Relaxed point defects in TlPb3HfNb3O13 (R3)

Each is one defect in a periodic cell, named by the atoms that it adds and removes. Nearby atoms may have rearranged, and its site needn't be the most stable one. Unless it was free, the lattice is the bulk crystal's, which may come from another functional.

One O vacancy (Hf4Nb12O51Pb12Tl4, charge +2), loosely relaxed in r2SCAN:
83
Lattice="0 8.8149 6.1092 7.6339 -4.4074 6.1092 7.6339 4.4074 -6.1092" pbc="T T T"
O 5.362 2.894 -1.983
O 10.036 3.112 -1.99
O 7.284 7.272 -1.777
O 9.168 5.263 -0.641
O 7.664 2.779 -0.478
O 6.213 5.207 -0.477
Nb 9.473 3.226 -0.123
Nb 5.653 3.411 -0.109
Nb 7.867 6.481 -0.116
Tl 0.027 0.054 0.017
Nb 11.433 0.171 -0.033
Tl 3.872 6.653 0.04
Tl 7.622 -0.014 0.088
O 2.412 1.381 0.316
O 5.224 1.355 0.344
O 11.481 3.834 0.305
O 3.837 3.853 0.328
O 7.592 10.333 0.299
O 9.985 1.421 0.399
O 12.832 1.384 0.382
O 8.992 7.933 0.376
O 6.181 3.437 1.844
O 9.177 3.771 1.774
O 7.412 6.178 1.777
O 5.376 10.142 1.789
O 3.739 -0.494 1.851
O 11.375 -0.497 1.856
O 13.831 3.437 1.854
O 1.531 3.571 1.867
O 9.965 10.035 1.863
Pb 2.089 0.912 2.852
Pb 5.819 1.305 2.894
Pb 13.399 1.313 2.927
Pb 3.604 4.335 2.902
Hf 7.618 4.44 2.942
Pb 11.24 4.363 2.937
Pb 9.581 7.901 2.941
Pb 7.436 10.925 2.924
Pb 9.648 0.888 3.066
Pb 5.751 7.567 3.148
O 3.836 2.178 3.548
O 11.423 2.187 3.616
O 7.604 8.784 3.658
O 5.355 -1.502 4.138
O 10.055 -1.311 4.129
O 7.587 2.722 4.102
O 1.535 5.09 4.147
O 9.155 5.168 4.122
O 6.214 5.365 4.121
O 13.835 5.408 4.108
O 3.755 9.266 4.116
O 11.273 9.323 4.158
O 7.664 -1.669 5.629
O 6.23 0.817 5.628
O 9.119 0.836 5.602
O 11.529 4.981 5.6
O 5.259 7.439 5.604
O 12.89 7.594 5.566
O 3.83 4.947 5.664
O 2.359 7.393 5.668
O 10.034 7.421 5.686
Nb 13.225 5.814 5.897
Nb 9.481 -1.219 6.017
Nb 5.671 -0.974 6.002
Nb 7.794 2.213 5.985
Nb 5.659 5.389 6.013
Nb 1.843 5.599 6.012
Nb 9.479 5.622 6.01
Nb 3.938 8.826 6.018
Tl 3.873 2.195 6.119
O 9.108 3.544 6.426
O 6.249 3.593 6.414
O 7.663 6.03 6.443
O 7.582 1.74 7.952
O 10.009 5.611 7.962
O 5.381 5.766 7.97
Pb 5.873 3.219 8.904
Pb 9.592 3.472 8.99
Pb 7.458 6.572 9.039
Hf 7.618 0.013 9.082
Hf 3.822 6.584 9.072
Hf 11.47 6.567 9.056
O 7.649 4.407 9.659

One Hf vacancy (Hf3Nb12O52Pb12Tl4, charge -4), loosely relaxed in r2SCAN:
83
Lattice="0 8.8149 6.1092 7.6339 -4.4074 6.1092 7.6339 4.4074 -6.1092" pbc="T T T"
O 5.325 2.935 -1.957
O 10.064 3.143 -1.961
O 7.527 7.139 -1.964
O 7.629 2.774 -0.376
O 6.216 5.235 -0.391
O 9.055 5.223 -0.382
Tl 0.004 0.006 0.008
Nb 9.485 3.219 -0.038
Nb 5.679 3.407 -0.04
Nb 7.739 6.612 -0.04
Tl 7.645 -0.003 0.054
Tl 3.814 6.607 0.057
Tl 11.453 6.617 0.058
O 5.253 1.332 0.248
O 10.009 1.351 0.241
O 3.803 3.885 0.246
O 11.495 3.876 0.242
O 6.171 8.017 0.231
O 9.1 7.984 0.26
O 2.417 1.404 0.375
O 12.857 1.387 0.388
O 7.641 10.437 0.382
O 3.717 -0.467 1.858
O 11.426 -0.421 1.887
O 5.832 3.335 1.888
O 9.475 3.385 1.886
O 13.805 3.457 1.867
O 1.546 3.55 1.877
O 7.588 6.5 1.885
O 9.924 10.104 1.889
O 5.365 10.231 1.86
Pb 2.103 0.926 2.929
Pb 9.605 1.214 2.879
Pb 5.884 1.315 2.923
Pb 13.416 1.354 2.916
Pb 3.887 4.295 2.879
Pb 11.208 4.431 2.923
Pb 5.824 7.481 2.938
Pb 9.408 7.695 2.852
Pb 7.392 10.929 2.916
O 3.868 2.139 3.677
O 11.484 2.268 3.677
O 7.568 8.799 3.671
O 5.371 -1.49 4.12
O 9.977 -1.342 4.129
O 7.628 2.431 4.056
O 1.479 5.239 4.142
O 5.919 5.406 4.051
O 9.357 5.388 4.053
O 13.866 5.392 4.114
O 3.664 9.318 4.119
O 11.451 9.311 4.128
O 7.647 -1.66 5.648
O 2.365 7.435 5.646
O 5.237 7.459 5.645
O 12.89 7.458 5.64
O 6.196 0.811 5.668
O 9.107 0.829 5.724
O 3.793 4.932 5.73
O 11.472 4.962 5.662
O 10.008 7.469 5.754
Nb 7.764 2.224 5.906
Nb 5.679 5.39 5.903
Nb 9.469 5.609 5.901
Nb 9.491 -1.19 6.008
Nb 5.673 -1.004 5.998
Nb 13.306 5.415 6.001
Nb 1.862 5.609 6.011
Nb 3.935 8.824 6.001
Nb 11.559 8.819 6.005
O 6.234 3.579 6.347
O 7.618 6.036 6.348
O 9.056 3.61 6.372
O 7.545 1.746 7.949
O 5.371 5.826 7.941
O 9.979 5.664 7.957
Pb 5.886 3.112 8.979
Pb 9.629 3.549 8.961
Pb 7.392 6.563 8.96
Hf 7.681 0.01 9.063
Hf 3.802 6.568 9.061
Hf 11.419 6.656 9.061
O 7.636 4.406 9.668

One Nb vacancy (Hf4Nb11O52Pb12Tl4, charge -5), loosely relaxed in r2SCAN:
83
Lattice="0 8.8149 6.1092 7.6339 -4.4074 6.1092 7.6339 4.4074 -6.1092" pbc="T T T"
O 5.348 2.959 -1.986
O 9.984 3.117 -2.017
O 7.689 7.141 -1.958
O 7.614 2.758 -0.489
O 9.021 5.233 -0.467
O 6.191 5.258 -0.445
Nb 9.649 3.24 -0.063
Nb 5.758 3.402 -0.068
Nb 7.751 6.616 -0.125
Tl 15.251 0.02 0.014
Tl 11.498 6.511 0.049
Tl 7.633 0.008 0.08
O 5.258 1.356 0.288
O 10.024 1.368 0.326
O 6.196 7.999 0.318
O 7.656 10.442 0.349
O 12.896 1.208 0.45
O 2.442 1.398 0.397
O 3.855 3.802 0.364
O 11.299 3.942 0.412
O 9.033 7.982 0.398
O 3.617 -0.485 1.812
O 9.074 3.499 1.848
O 1.49 3.569 1.834
O 10.008 10.053 1.845
O 11.307 -0.472 1.861
O 6.12 3.574 1.872
O 7.578 6.21 1.903
O 5.382 10.242 1.869
O 13.639 3.502 2.201
Pb 13.414 1.344 2.71
Pb 11.56 4.302 2.686
Pb 9.644 0.995 2.824
Pb 3.682 4.192 2.818
Pb 9.587 7.903 2.837
Pb 1.99 0.891 2.875
Pb 5.876 7.505 2.92
Hf 7.658 4.407 2.959
Pb 7.405 11.008 3.034
Pb 7.415 -2.148 3.109
Pb 5.778 0.953 3.249
O 11.422 2.15 3.484
O 3.758 2.057 3.603
O 7.612 8.799 3.598
O 5.399 -1.236 3.797
O 10.11 -1.179 4.128
O 7.751 2.782 4.147
O 1.522 5.136 4.139
O 6.185 5.336 4.113
O 9.125 5.267 4.111
O 3.691 9.338 4.13
O 11.388 9.347 4.127
O 13.89 5.409 4.163
O 7.823 -1.896 5.415
O 6.122 1.134 5.496
O 3.827 4.958 5.633
O 2.364 7.429 5.622
O 12.873 7.418 5.607
O 9.018 0.792 5.696
O 11.469 4.948 5.68
O 10.016 7.415 5.691
O 5.231 7.45 5.655
Nb 9.454 -1.218 5.977
Nb 7.651 2.14 5.976
Tl 11.41 2.177 6.028
Nb 5.65 5.416 6.028
Nb 13.285 5.414 6.018
Nb 1.85 5.633 5.997
Nb 9.435 5.594 5.983
Nb 11.597 8.832 6.006
Nb 3.937 8.863 6.008
O 7.621 6.079 6.393
O 6.237 3.644 6.477
O 9.036 3.618 6.484
O 7.561 1.787 8.001
O 5.33 5.709 7.971
O 9.984 5.661 7.991
Pb 9.555 3.522 8.882
Pb 5.84 3.203 9.006
Hf 7.609 0.012 9.054
Hf 3.858 6.643 9.099
Hf 11.443 6.638 9.069
O 7.602 4.397 9.688

One Nb vacancy (Hf4Nb11O52Pb12Tl4, charge -4, atomic moments summing to 0.8 μB), loosely relaxed in r2SCAN:
83
Lattice="0 8.8149 6.1092 7.6339 -4.4074 6.1092 7.6339 4.4074 -6.1092" pbc="T T T"
O 5.358 2.942 -1.972
O 9.989 3.11 -2.006
O 7.661 7.163 -1.947
O 7.638 2.779 -0.468
O 8.958 5.22 -0.538
O 6.175 5.253 -0.426
Nb 9.59 3.261 -0.07
Nb 5.728 3.4 -0.062
Nb 7.731 6.607 -0.129
Tl 7.631 13.2 0.011
Tl 7.646 0.008 0.073
O 5.272 1.348 0.295
O 6.197 7.989 0.327
O 12.955 1.192 0.446
O 2.454 1.39 0.4
O 10.114 1.443 0.353
O 3.847 3.802 0.366
O 11.217 4.198 0.394
O 9.135 7.906 0.383
O 7.681 10.387 0.354
O 3.621 -0.483 1.821
O 1.49 3.557 1.834
O 11.32 -0.469 1.865
O 9.075 3.499 1.853
O 6.112 3.563 1.883
O 7.589 6.208 1.902
O 10.016 10.039 1.854
O 5.387 10.246 1.868
O 13.625 3.511 2.182
Pb 13.423 1.349 2.719
Pb 11.566 4.336 2.715
Pb 1.96 0.866 2.843
Pb 9.642 1.006 2.814
Pb 3.671 4.206 2.808
Pb 9.601 7.907 2.842
Pb 5.88 7.501 2.926
Hf 7.654 4.407 2.961
Pb 7.417 10.996 2.991
Pb 7.404 -2.152 3.11
Pb 5.773 0.951 3.253
O 11.422 2.167 3.477
O 3.73 2.051 3.622
O 7.625 8.797 3.594
O 5.394 -1.228 3.828
O 10.11 -1.183 4.135
O 7.751 2.772 4.144
O 1.527 5.126 4.133
O 6.186 5.332 4.122
O 9.124 5.255 4.126
O 3.695 9.334 4.139
O 11.401 9.348 4.141
O 13.887 5.403 4.163
O 7.817 -1.945 5.421
O 5.999 1.256 5.507
O 3.843 4.87 5.643
O 2.398 7.39 5.623
O 12.885 7.408 5.61
O 8.933 0.76 5.69
O 11.471 4.94 5.679
O 5.244 7.443 5.658
O 10.023 7.428 5.693
Nb 9.434 -1.239 5.973
Tl 3.842 2.093 5.989
Nb 7.661 2.179 5.983
Tl 11.411 2.187 6.016
Nb 5.668 5.423 6.04
Nb 13.29 5.406 6.018
Nb 1.878 5.6 5.993
Nb 9.452 5.62 5.985
Nb 11.634 8.839 6.017
Nb 3.945 8.86 6.012
O 7.63 6.089 6.394
O 9.014 3.606 6.483
O 6.249 3.665 6.52
O 7.553 1.785 8
O 9.997 5.649 7.987
O 5.331 5.729 7.974
Pb 9.549 3.515 8.893
Hf 7.605 0.01 9.042
Pb 5.84 3.195 9
Hf 3.859 6.645 9.111
Hf 11.447 6.635 9.073
O 7.589 4.385 9.69

One Tl vacancy (Hf4Nb12O52Pb12Tl3, charge -1), relaxed in r2SCAN:
83
Lattice="0 8.8149 6.1092 7.6339 -4.4074 6.1092 7.6339 4.4074 -6.1092" pbc="T T T"
O 5.34 2.951 -1.977
O 10.026 3.137 -1.986
O 7.525 7.112 -1.982
O 7.644 2.757 -0.453
O 9.059 5.244 -0.453
O 6.195 5.222 -0.445
Nb 9.48 3.181 -0.11
Nb 5.657 3.425 -0.107
Nb 7.776 6.621 -0.107
Tl 7.64 -0.003 0.002
Tl 3.821 6.604 0.004
Tl 11.452 6.606 0.002
O 10.034 1.396 0.333
O 3.827 3.83 0.335
O 11.466 3.841 0.337
O 6.211 8.007 0.337
O 9.05 7.983 0.348
O 2.393 1.381 0.359
O 5.238 1.364 0.352
O 12.871 1.375 0.376
O 7.64 10.459 0.36
O 3.731 -0.454 1.867
O 11.362 -0.457 1.861
O 6.157 3.451 1.87
O 13.79 3.455 1.871
O 1.554 3.592 1.865
O 9.191 3.598 1.865
O 7.542 6.155 1.865
O 9.972 10.068 1.867
O 5.373 10.214 1.866
Pb 2.027 0.938 2.818
Pb 13.446 1.287 2.824
Pb 7.434 10.988 2.826
Pb 9.688 0.94 2.889
Pb 5.786 1.304 2.881
Pb 11.247 4.346 2.884
Pb 3.603 4.353 2.89
Pb 5.872 7.556 2.893
Pb 9.618 7.923 2.886
Hf 7.636 4.407 2.962
O 3.795 2.185 3.538
O 11.475 2.179 3.541
O 7.643 8.832 3.542
O 5.33 -1.47 4.14
O 10.026 -1.28 4.129
O 7.525 2.704 4.127
O 9.163 5.147 4.132
O 1.516 5.158 4.137
O 6.215 5.348 4.124
O 13.862 5.339 4.135
O 3.707 9.334 4.136
O 11.354 9.322 4.133
O 6.176 0.821 5.647
O 9.06 0.828 5.647
O 11.465 4.947 5.644
O 3.823 4.96 5.646
O 12.857 7.422 5.644
O 5.254 7.457 5.635
O 7.631 -1.622 5.651
O 2.417 7.419 5.654
O 10.011 7.433 5.652
Nb 9.456 -1.261 6.004
Nb 5.671 -0.99 6.002
Nb 7.778 2.202 6.007
Nb 5.65 5.388 6.006
Nb 13.296 5.401 6.004
Nb 9.482 5.637 6.007
Nb 1.82 5.667 6.006
Nb 3.947 8.816 6
Nb 11.636 8.821 6.006
O 6.208 3.602 6.438
O 7.654 6.045 6.442
O 9.048 3.566 6.455
O 7.53 1.727 7.961
O 9.998 5.653 7.966
O 5.361 5.825 7.959
Pb 5.883 3.165 9.045
Pb 9.581 3.514 9.033
Pb 7.434 6.527 9.037
Hf 7.634 -0.003 9.069
Hf 3.814 6.615 9.068
Hf 11.454 6.614 9.069
O 7.634 4.397 9.537

One Pb vacancy (Hf4Nb12O52Pb11Tl4, charge -2), loosely relaxed in r2SCAN:
83
Lattice="0 8.8149 6.1092 7.6339 -4.4074 6.1092 7.6339 4.4074 -6.1092" pbc="T T T"
Tl 7.629 4.403 -6.095
O 5.332 2.928 -1.962
O 10.036 3.124 -1.983
O 7.549 7.078 -2.028
O 6.171 5.229 -0.491
O 9.082 5.25 -0.524
O 7.639 2.785 -0.446
Nb 9.476 3.204 -0.106
Nb 5.657 3.43 -0.104
Nb 7.762 6.62 -0.065
Tl 11.444 6.624 0.037
Tl 3.884 6.64 0.103
O 6.216 8 0.218
O 2.386 1.41 0.349
O 5.226 1.37 0.347
O 10.028 1.409 0.338
O 12.865 1.372 0.34
O 3.835 3.848 0.343
O 11.469 3.851 0.332
O 9.038 7.993 0.33
O 7.649 10.443 0.32
O 7.645 6.049 1.774
O 10.002 10.073 1.835
O 5.347 10.299 1.807
O 11.339 -0.46 1.857
O 3.705 -0.449 1.875
O 6.155 3.443 1.862
O 13.792 3.455 1.86
O 1.564 3.633 1.857
O 9.201 3.589 1.869
Pb 2.032 0.952 2.948
Pb 9.691 0.954 2.897
Pb 5.792 1.301 2.89
Pb 13.455 1.323 2.921
Pb 3.638 4.389 2.914
Pb 11.232 4.364 2.914
Pb 9.466 7.936 2.943
Pb 7.421 10.941 2.922
Hf 7.616 4.425 2.956
O 3.823 2.214 3.577
O 11.466 2.211 3.593
O 7.778 8.987 3.73
O 5.34 -1.454 4.129
O 10.041 -1.251 4.134
O 7.54 2.681 4.117
O 9.145 5.146 4.138
O 1.529 5.16 4.125
O 6.181 5.228 4.144
O 13.85 5.366 4.115
O 11.32 9.326 4.133
O 3.652 9.34 4.151
O 6.186 0.82 5.645
O 9.061 0.842 5.65
O 3.815 4.949 5.634
O 11.452 4.955 5.633
O 2.361 7.438 5.641
O 12.876 7.466 5.608
O 7.642 -1.646 5.65
O 10.008 7.423 5.663
O 5.205 7.417 5.759
Nb 9.477 -1.213 6.013
Nb 5.663 -0.977 6.003
Nb 7.775 2.221 6.006
Nb 5.658 5.4 5.962
Nb 13.299 5.37 6.026
Nb 1.844 5.632 6.006
Nb 9.483 5.624 6.007
Nb 3.956 8.815 6.005
Nb 11.59 8.821 5.997
Tl 7.609 8.817 6.064
O 7.647 6.035 6.436
O 6.217 3.596 6.461
O 9.056 3.574 6.461
O 7.536 1.725 7.956
O 9.975 5.651 7.975
O 5.384 5.758 8.003
Pb 5.869 3.146 8.992
Pb 9.674 3.508 9.028
Pb 7.412 6.536 8.969
Hf 7.633 -0.007 9.086
Hf 3.824 6.6 9.054
Hf 11.457 6.603 9.067
O 7.667 4.382 9.665

One Pb vacancy (Hf4Nb12O52Pb11Tl4, charge -1, atomic moments summing to 0.8 μB), loosely relaxed in r2SCAN:
83
Lattice="0 8.8149 6.1092 7.6339 -4.4074 6.1092 7.6339 4.4074 -6.1092" pbc="T T T"
Tl 7.625 4.414 -6.092
O 5.335 2.922 -1.969
O 10.039 3.121 -1.982
O 7.545 7.074 -2.025
O 7.633 2.74 -0.474
O 6.177 5.218 -0.497
O 9.072 5.228 -0.525
Nb 9.469 3.197 -0.107
Nb 5.664 3.43 -0.094
Nb 7.762 6.625 -0.054
Tl 11.451 6.621 0.049
Tl 3.882 6.637 0.111
O 6.214 7.997 0.225
O 5.316 1.322 0.318
O 2.417 1.414 0.346
O 9.944 1.353 0.317
O 12.843 1.372 0.331
O 3.845 3.828 0.344
O 11.455 3.822 0.331
O 9.043 7.989 0.325
O 7.647 10.447 0.325
O 11.319 -0.471 1.846
O 7.646 6.045 1.774
O 9.998 10.057 1.843
O 5.356 10.298 1.819
O 3.71 -0.456 1.867
O 6.163 3.431 1.858
O 13.785 3.456 1.861
O 1.567 3.633 1.861
O 9.195 3.575 1.864
Pb 9.687 0.949 2.905
Pb 5.814 1.296 2.927
Pb 13.46 1.33 2.941
Pb 11.231 4.344 2.904
Pb 3.646 4.384 2.944
Pb 9.561 7.926 2.94
Pb 7.365 11.021 2.914
Pb 2.044 0.949 2.982
Hf 7.619 4.418 2.958
O 3.848 2.203 3.607
O 11.459 2.198 3.591
O 7.789 9.004 3.778
O 5.346 -1.457 4.128
O 10.04 -1.243 4.138
O 7.525 2.676 4.12
O 9.143 5.144 4.139
O 1.527 5.161 4.131
O 6.181 5.232 4.14
O 13.849 5.361 4.122
O 11.312 9.315 4.121
O 3.647 9.338 4.153
O 6.175 0.821 5.636
O 3.822 4.958 5.631
O 11.444 4.976 5.645
O 2.381 7.433 5.642
O 9.972 7.443 5.618
O 12.86 7.463 5.62
O 7.643 -1.65 5.663
O 9.065 0.847 5.655
O 5.248 7.438 5.749
Tl 7.55 8.787 5.915
Nb 9.476 -1.208 6.023
Nb 5.664 -0.979 6.004
Nb 7.779 2.226 6.017
Nb 5.661 5.412 5.958
Nb 13.303 5.374 6.023
Nb 1.843 5.632 6.012
Nb 9.493 5.632 6.002
Nb 3.953 8.82 6.017
Nb 11.581 8.821 6.005
O 7.64 6.137 6.417
O 6.229 3.615 6.468
O 9.041 3.597 6.451
O 7.529 1.722 7.952
O 9.965 5.661 7.967
O 5.389 5.761 8.003
Pb 5.876 3.163 8.988
Pb 7.408 6.548 8.965
Hf 7.634 -0.009 9.089
Pb 9.669 3.523 9.052
Hf 3.828 6.598 9.055
Hf 11.444 6.607 9.07
O 7.661 4.41 9.678

One interstitial O atom (Hf4Nb12O53Pb12Tl4, charge -2), loosely relaxed in r2SCAN:
85
Lattice="0 8.8149 6.1092 7.6339 -4.4074 6.1092 7.6339 4.4074 -6.1092" pbc="T T T"
Tl 7.649 4.419 -6.043
O 5.337 2.962 -1.98
O 10.045 3.155 -1.978
O 7.505 7.119 -1.956
O 7.639 2.756 -0.489
O 6.189 5.222 -0.457
O 9.031 5.239 -0.468
Nb 9.482 3.201 -0.072
Nb 5.673 3.432 -0.09
Nb 7.783 6.631 -0.062
Tl 7.62 0.004 0.072
Tl 3.827 6.593 0.072
O 2.394 1.398 0.324
O 5.233 1.367 0.34
O 10.035 1.405 0.302
O 3.833 3.839 0.33
O 11.46 3.85 0.338
O 6.216 8.022 0.341
O 9.063 7.979 0.347
O 7.653 10.441 0.307
O 12.855 1.366 0.355
O 3.711 -0.482 1.841
O 11.332 -0.489 1.844
O 1.54 3.621 1.846
O 9.139 3.616 1.836
O 10.013 10.098 1.84
O 5.356 10.251 1.847
O 13.827 3.421 1.864
O 6.182 3.456 1.851
O 7.5 6.144 1.861
O 11.446 6.609 2.417
Pb 2.04 0.92 2.885
Pb 5.817 1.308 2.878
Pb 3.598 4.367 2.875
Pb 9.715 0.929 3.013
Pb 13.473 1.239 2.979
Hf 7.637 4.419 2.984
Pb 11.303 4.417 3.018
Pb 5.786 7.557 3.006
Pb 9.622 7.845 3.007
Pb 7.395 10.96 3.009
O 3.819 2.193 3.245
O 11.534 1.884 3.769
O 7.332 8.908 3.767
O 10.018 -1.276 4.122
O 7.506 2.716 4.136
O 1.529 5.13 4.139
O 9.161 5.183 4.128
O 13.814 5.328 4.121
O 3.724 9.312 4.121
O 11.377 9.298 4.12
O 5.346 -1.474 4.157
O 6.226 5.361 4.151
O 7.649 -1.647 5.647
O 6.21 0.797 5.643
O 9.065 0.835 5.619
O 3.838 4.99 5.648
O 2.372 7.437 5.619
O 10.004 7.431 5.649
O 5.239 7.455 5.642
O 12.879 7.453 5.649
O 11.463 4.96 5.65
Nb 9.469 -1.212 6.019
Nb 5.647 -0.976 6.044
Tl 3.818 2.205 6.015
Nb 7.761 2.212 6.037
Nb 5.666 5.38 6.046
Nb 13.303 5.394 6.026
Nb 1.855 5.625 6.034
Nb 9.478 5.628 6.024
Nb 3.952 8.816 6.019
Nb 11.586 8.829 6.024
O 6.206 3.594 6.448
O 9.041 3.575 6.428
O 7.659 6.038 6.451
O 7.554 1.697 7.944
O 10.015 5.653 7.96
O 5.386 5.854 7.97
Hf 7.626 0.001 9.095
Pb 5.788 3.172 9.129
Pb 9.613 3.539 9.109
Hf 3.823 6.605 9.093
Pb 7.467 6.624 9.106
Hf 11.45 6.615 9.07
O 7.873 4.618 9.875

One interstitial O atom (Hf4Nb12O53Pb12Tl4, charge -1, atomic moments summing to 0.9 μB), loosely relaxed in r2SCAN:
85
Lattice="0 8.8149 6.1092 7.6339 -4.4074 6.1092 7.6339 4.4074 -6.1092" pbc="T T T"
Tl 7.642 4.417 -6.048
O 5.336 2.956 -1.964
O 10.04 3.149 -1.976
O 7.509 7.114 -1.958
O 7.642 2.764 -0.475
O 6.202 5.219 -0.455
O 9.083 5.262 -0.475
Nb 9.479 3.196 -0.071
Nb 5.666 3.433 -0.077
Nb 7.786 6.632 -0.067
Tl 7.626 0.001 0.065
Tl 3.828 6.6 0.063
O 2.395 1.398 0.343
O 10.041 1.411 0.31
O 12.849 1.38 0.348
O 3.833 3.84 0.35
O 11.459 3.888 0.335
O 6.229 8.019 0.336
O 9.095 7.962 0.345
O 7.654 10.434 0.314
O 5.233 1.367 0.358
O 9.155 3.622 1.845
O 10.009 10.085 1.849
O 3.711 -0.47 1.863
O 11.339 -0.483 1.852
O 13.817 3.43 1.862
O 6.173 3.451 1.872
O 1.55 3.615 1.867
O 7.509 6.146 1.858
O 5.357 10.243 1.854
O 11.448 6.609 2.084
Pb 2.03 0.894 2.924
Pb 5.845 1.315 2.917
Pb 3.579 4.388 2.914
Pb 9.71 0.919 3.002
Pb 13.467 1.246 2.973
Hf 7.642 4.422 2.985
Pb 11.292 4.384 2.982
Pb 5.793 7.559 2.994
Pb 9.607 7.869 2.975
Pb 7.389 10.964 2.998
O 3.818 2.194 3.526
O 11.517 1.95 3.725
O 7.394 8.886 3.724
O 10.026 -1.272 4.138
O 7.515 2.713 4.136
O 1.526 5.138 4.141
O 9.17 5.19 4.124
O 13.807 5.333 4.118
O 6.222 5.359 4.15
O 3.716 9.317 4.138
O 11.376 9.29 4.118
O 5.347 -1.469 4.156
O 6.164 0.831 5.634
O 9.056 0.833 5.632
O 3.832 4.935 5.64
O 2.38 7.429 5.633
O 5.231 7.444 5.647
O 7.645 -1.634 5.654
O 11.461 4.958 5.659
O 10.004 7.434 5.658
O 12.882 7.452 5.657
Nb 9.473 -1.219 6.032
Nb 5.647 -0.972 6.039
Tl 3.819 2.202 5.983
Nb 7.769 2.21 6.038
Nb 5.663 5.377 6.041
Nb 13.296 5.392 6.025
Nb 1.851 5.63 6.036
Nb 9.479 5.633 6.024
Nb 3.958 8.821 6.032
Nb 11.591 8.825 6.024
O 6.176 3.573 6.443
O 9.032 3.578 6.434
O 7.65 6.026 6.447
O 7.542 1.706 7.951
O 10.007 5.656 7.967
O 5.383 5.84 7.97
Hf 7.621 0.002 9.095
Pb 5.822 3.175 9.092
Pb 9.623 3.544 9.1
Hf 3.824 6.601 9.094
Pb 7.463 6.616 9.09
Hf 11.451 6.614 9.076
O 7.821 4.574 9.833

One interstitial Hf atom (Hf5Nb12O52Pb12Tl4, charge +4), loosely relaxed in r2SCAN:
85
Lattice="0 8.8149 6.1092 7.6339 -4.4074 6.1092 7.6339 4.4074 -6.1092" pbc="T T T"
Pb 9.277 5.357 -2.737
O 5.319 3.04 -2.089
O 10.035 3.206 -1.942
O 7.699 7.08 -1.943
O 6.203 5.268 -0.559
O 7.66 2.783 -0.491
O 9.08 5.267 -0.412
Nb 5.842 3.44 -0.3
Tl 0.079 0.036 0.042
Nb 9.569 3.184 -0.032
Nb 13.286 3.316 0.024
Tl 3.831 6.511 0.046
Nb 7.728 6.664 0.007
Nb 9.445 9.961 -0.014
Tl 7.557 0.037 0.052
O 5.184 1.381 0.2
Tl 11.468 6.597 0.194
O 2.493 1.444 0.264
O 10.035 1.377 0.313
O 12.876 1.364 0.334
O 3.855 3.729 0.262
O 6.218 8 0.317
O 7.638 10.445 0.332
O 11.453 3.803 0.448
O 9.035 8.009 0.466
Hf 3.908 2.155 1.572
O 11.379 -0.441 1.796
O 3.845 -0.163 1.841
O 5.901 3.325 1.827
O 1.732 3.431 1.849
O 7.437 6.035 1.843
O 5.363 10.205 1.789
O 13.896 3.425 1.883
O 9.084 3.511 1.878
O 9.968 10.192 1.903
Pb 9.658 0.97 2.8
Pb 7.474 10.954 2.795
Hf 3.822 -1.998 2.927
Pb 13.315 1.224 2.876
Hf 0.164 4.321 2.941
Hf 7.467 4.275 2.926
Pb 5.886 7.633 2.891
Pb 11.174 4.353 2.997
Pb 9.678 7.98 3.002
Pb 6.044 0.896 3.413
Pb 3.783 4.698 3.381
O 3.832 2.188 3.612
O 11.403 2.175 3.56
O 7.66 8.839 3.559
O 9.981 -1.326 4.044
O 3.782 9.287 4.014
O 9.011 5.114 4.111
O 6.101 5.195 4.148
O 13.945 5.255 4.117
O 11.406 9.466 4.115
O 5.29 -1.299 4.175
O 7.499 2.658 4.181
O 1.571 5.137 4.193
O 11.442 4.963 5.549
O 5.274 7.4 5.527
O 10.038 7.433 5.538
O 12.881 7.427 5.537
O 7.614 -1.664 5.597
O 9.053 0.821 5.648
O 6.181 0.803 5.709
O 3.838 4.928 5.698
O 2.397 7.412 5.676
Nb 3.891 8.651 5.8
Nb 9.397 -1.098 5.862
Nb 13.292 5.393 5.935
Nb 9.494 5.613 5.908
Nb 11.578 8.796 5.915
Nb 7.751 2.253 6.085
Nb 5.745 5.394 6.111
O 9.069 3.579 6.44
O 7.646 6.037 6.416
O 6.253 3.588 6.547
O 9.931 5.68 7.913
O 5.342 5.938 7.947
O 7.676 1.701 8.003
Pb 9.59 3.45 8.881
Pb 7.577 6.483 8.963
Hf 11.441 6.614 8.955
Pb 5.901 3.069 9.127
O 7.684 4.356 9.665
